Relaxed surfaces of Al4Sb3As (P-43m)

Miller indices refer to the conventional cell with roughly a = 6.1 Å. A slab's termination, or an adsorbate's site, needn't be the most stable one. Unless it was free, the lattice is the bulk crystal's, which may come from another functional.

A (100) slab (24 Al, 6 As and 18 Sb atoms), relaxed in r2SCAN+rVV10:
48
Lattice="6.0352 0 0 0 12.0705 0 0 0 32.3857" pbc="T T F"
Sb 2.673 11.384 7.037
Sb 0.661 9.273 7.081
Al 4.754 10.444 8.631
Al 1.76 0.839 8.942
Al 1.668 7.466 8.863
Al 3.691 5.614 9.113
Sb 2.989 3.05 9.862
As 5.961 6.109 10.144
As 5.915 12.043 10.22
Sb 3.177 9.08 10.312
Al 4.515 1.561 11.544
Al 1.367 4.526 11.481
Al 1.461 10.638 11.618
Al 4.663 7.51 11.769
Sb 2.975 5.972 13.123
Sb 3.01 0.073 13.16
Sb 6.003 3.036 13.154
Sb 0.081 9.092 13.265
Al 1.416 1.474 14.737
Al 4.559 4.59 14.744
Al 4.595 10.674 14.733
Al 1.499 7.46 14.758
As 0.006 0.019 16.207
Sb 2.98 3.029 16.203
As 6.029 6.054 16.179
Sb 3.056 9.064 16.183
Al 4.536 1.425 17.627
Al 4.619 7.509 17.649
Al 1.476 10.625 17.642
Al 1.44 4.639 17.652
Sb 5.954 3.057 19.12
Sb 3.026 6.108 19.226
Sb 0.032 9.072 19.232
Sb 3.061 12.007 19.263
Al 1.372 1.475 20.617
Al 4.574 4.602 20.768
Al 1.52 7.596 20.842
Al 4.668 10.561 20.905
Sb 2.858 3.045 22.073
As 0.074 0.074 22.241
As 0.12 6.008 22.165
Sb 3.046 9.085 22.524
Al 2.345 11.649 23.273
Al 4.276 6.875 23.444
Al 4.367 1.431 23.522
Al 1.281 4.409 23.755
Sb 5.374 3.238 25.305
Sb 3.362 5.349 25.349

A (311) slab (24 Al, 6 As and 18 Sb atoms), relaxed in r2SCAN+rVV10 with the first 16 atoms held:
48
Lattice="8.5351 0 0 4.2676 14.1539 0 0 0 23.887" pbc="T T F"
Sb 2.134 5.79 10.779
Sb 6.401 5.79 10.779
Sb 4.268 12.867 10.779
As 8.535 12.867 10.779
Al 8.535 1.337 11.145
Al 4.268 1.186 11.216
Al 6.318 8.389 11.288
Al 10.753 8.389 11.288
Sb 2.134 1.93 12.599
Sb 6.401 1.93 12.599
As 4.268 9.007 12.599
Sb 8.535 9.007 12.599
Al 4.268 11.479 13.036
Al 8.535 11.631 12.965
Al 2.05 4.529 13.108
Al 6.485 4.529 13.108
Sb 7.622 6.238 6.9
Sb 11.333 13.43 6.942
Sb 5.727 13.457 6.924
As 4.895 6.348 7.114
Al 1.897 1.576 8.083
Al 6.615 1.559 8.085
Al 8.408 8.437 8.082
Al 4.426 8.486 8.081
Sb 4.258 2.544 8.839
Sb 10.671 9.595 8.838
As 8.521 2.741 9.034
Sb 6.431 9.856 9.003
Al 4.322 5.243 9.29
Al 8.479 5.241 9.306
Al 10.621 12.337 9.371
Al 6.461 12.495 9.396
As 8.528 5.2 14.318
Sb 4.308 5.241 14.384
Sb 6.421 12.251 14.395
Sb 10.639 12.288 14.39
Al 4.241 7.852 14.915
Al 6.273 0.77 15.033
Al 8.55 7.673 14.955
Al 2.067 0.693 15.076
Al 9.315 3.439 15.845
Al 3.369 3.306 15.888
Al 5.554 10.367 16.028
Al 11.482 10.388 16.023
As 4.188 1.12 16.297
Sb 6.418 7.994 16.486
Sb 10.638 8.016 16.529
Sb 8.393 1.158 16.595

A (331) slab (32 Al, 8 As and 24 Sb atoms), relaxed in r2SCAN+rVV10 with the first 24 atoms held:
64
Lattice="8.5351 0 0 4.2676 18.6018 0 0 0 25.6892" pbc="T T F"
Al 4.268 11.71 11.185
Al 2.05 2.505 11.294
Al 6.485 2.505 11.294
Al 8.535 11.672 11.348
Sb 4.268 3.916 11.626
As 8.535 3.916 11.626
Sb 6.401 13.217 11.626
Sb 10.669 13.217 11.626
Al 4.268 17.584 12.57
Al 2.05 8.38 12.678
Al 6.485 8.38 12.678
Al 8.535 17.546 12.733
Sb 2.134 0.49 13.011
Sb 6.401 0.49 13.011
Sb 4.268 9.79 13.011
As 8.535 9.79 13.011
Al 8.535 4.857 13.954
Al 4.268 4.818 14.117
Al 6.485 14.254 14.063
Al 10.585 14.254 14.063
Sb 2.134 6.364 14.395
Sb 6.401 6.364 14.395
Sb 4.268 15.665 14.395
As 8.535 15.665 14.395
Sb 8.534 5.259 7.225
As 4.267 5.132 7.423
Al 2.207 3.886 7.739
Al 6.327 3.886 7.739
Al 4.267 18.167 7.787
Sb 8.535 11.134 8.7
Sb 1.889 1.484 8.777
Sb 6.645 1.484 8.777
As 4.267 10.978 8.82
Al 4.267 0.543 9.069
Al 6.335 9.709 9.114
Al 10.735 9.709 9.114
Al 4.267 5.866 9.785
Al 8.535 5.746 9.868
Sb 8.535 16.709 10.098
Sb 2.104 7.326 10.225
Sb 6.43 7.326 10.225
As 4.267 16.828 10.153
Al 6.236 15.427 10.335
Al 10.834 15.428 10.337
Al 8.535 10.913 15.251
Al 2.236 1.457 15.545
Al 6.299 1.458 15.544
Al 4.268 10.772 15.518
As 4.267 2.908 15.712
Sb 8.536 2.905 15.747
Sb 6.42 12.387 15.957
Sb 10.651 12.387 15.957
Al 8.536 17.116 16.356
Al 4.267 17.299 16.444
Sb 8.534 8.62 16.642
Al 2.39 7.435 16.944
Al 6.144 7.435 16.944
As 4.267 8.962 17.208
Sb 6.471 18.24 17.512
Sb 10.6 18.242 17.512
Al 4.266 4.382 17.682
Al 8.535 4.615 17.759
Sb 2.21 5.513 18.83
Sb 6.323 5.512 18.829

A (310) slab (48 Al, 12 As and 36 Sb atoms), relaxed in r2SCAN+rVV10:
96
Lattice="12.0705 0 0 0 19.0851 0 0 0 25.881" pbc="T T F"
Sb 11.492 3.301 7.215
As 11.619 12.847 7.361
Sb 3.132 1.26 7.847
Sb 3.066 10.618 7.788
Sb 9.725 10.94 7.757
Sb 9.403 1.365 7.86
Al 2.083 8.295 8.319
Al 2.235 17.965 8.267
Al 10.937 5.386 8.69
Al 10.934 14.729 8.666
Sb 6.372 17.375 8.823
Al 3.984 6.663 8.91
Al 4.024 16.276 8.895
As 6.099 7.773 8.977
Al 1.335 12.225 8.998
Al 1.241 2.641 9.112
Sb 11.91 17.157 9.064
As 11.981 7.564 9.227
Al 8.132 12.067 9.514
Al 7.865 2.638 9.555
Al 4.648 0.14 9.791
Al 4.535 9.524 9.796
Al 10.508 0.194 10.032
Al 10.589 9.581 9.959
Sb 2.88 4.582 10.067
Sb 2.865 14.209 10.068
Sb 8.859 4.952 10.208
Sb 8.931 14.414 10.289
As 6.009 1.912 10.993
Al 1.429 6.633 11.045
Al 7.258 6.948 10.957
Sb 6.021 11.44 10.965
As 12.006 1.88 11.094
Al 1.298 16.106 11.125
Al 7.305 16.372 11.073
Sb 12.061 11.438 11.156
Sb 2.992 18.126 11.755
Sb 3.004 8.629 11.89
Sb 9.02 8.694 11.939
Al 4.524 3.7 11.961
Al 10.531 3.724 11.987
Al 4.543 13.433 11.971
Sb 9.062 18.171 11.971
Al 10.559 13.409 12.174
Al 1.412 0.929 12.835
Al 7.477 1.028 12.818
Sb 5.939 5.745 12.897
As 5.953 15.285 12.859
Sb 11.974 5.706 12.984
Al 7.447 10.522 13.046
As 11.989 15.251 13.022
Al 1.442 10.423 13.063
Al 4.524 17.127 13.707
Sb 2.984 2.757 13.942
Al 4.496 7.727 13.894
Al 10.559 7.751 13.92
Sb 3.026 12.365 13.91
Al 10.579 17.103 13.91
Sb 9.039 2.822 13.991
Sb 9.027 12.41 14.126
Sb 6.025 0.013 14.725
Al 7.464 4.818 14.836
As 5.971 9.571 14.787
Al 1.269 14.164 14.808
Al 7.333 14.431 14.756
Sb 12.057 0.011 14.916
Al 1.222 4.503 14.924
As 12.044 9.539 14.888
Sb 2.895 16.122 15.592
Sb 2.823 6.499 15.673
Sb 8.915 6.869 15.814
Al 4.473 11.257 15.849
Sb 8.9 16.328 15.813
Al 4.554 1.87 15.922
Al 10.57 1.927 16.085
Al 10.684 11.311 16.09
Al 1.829 8.813 16.326
Al 2.097 18.469 16.367
As 5.945 3.887 16.654
Al 7.276 8.81 16.769
Sb 5.875 13.38 16.817
As 0.064 3.678 16.904
Al 7.37 18.311 16.883
Al 10.02 4.788 16.971
Al 10.059 14.26 16.986
Sb 0.337 13.161 17.058
Al 4.902 6.065 17.191
Al 4.898 15.807 17.215
Al 8.118 3.156 17.562
Al 8.27 12.571 17.614
Sb 3.368 10.086 18.021
Sb 9.167 10.191 18.034
Sb 3.69 0.511 18.125
Sb 9.101 0.833 18.093
As 5.584 17.689 18.52
Sb 5.457 8.15 18.666
